Relaxed crystal structures

Ta2Nb3O12 (Pbcn), relaxed in r2SCAN:
{"group": "Pbcn", "cell": {"a": 13.411, "b": 9.568, "c": 9.656}, "sites": [["Ta", "8d", 0.1184, 0.2492, 0.0316], ["Nb", "4c", 0, 0.9738, 0.25], ["Nb", "8d", 0.1431, 0.3906, 0.3866], ["O", "8d", 0.0233, 0.313, 0.4374], ["O", "8d", 0.0694, 0.138, 0.8735], ["O", "8d", 0.0887, 0.0872, 0.1558], ["O", "8d", 0.1377, 0.4183, 0.9181], ["O", "8d", 0.1603, 0.3546, 0.1996], ["O", "8d", 0.2459, 0.3136, 0.492]]}

TaO2 (P21/c), relaxed in r2SCAN:
{"group": "P2_1/c", "cell": {"a": 5.951, "b": 4.851, "c": 5.69, "beta": 121.56}, "sites": [["Ta", "4e", 0.2314, 0.9789, 0.0126], ["O", "4e", 0.126, 0.2296, 0.2212], ["O", "4e", 0.4053, 0.6983, 0.2975]]}
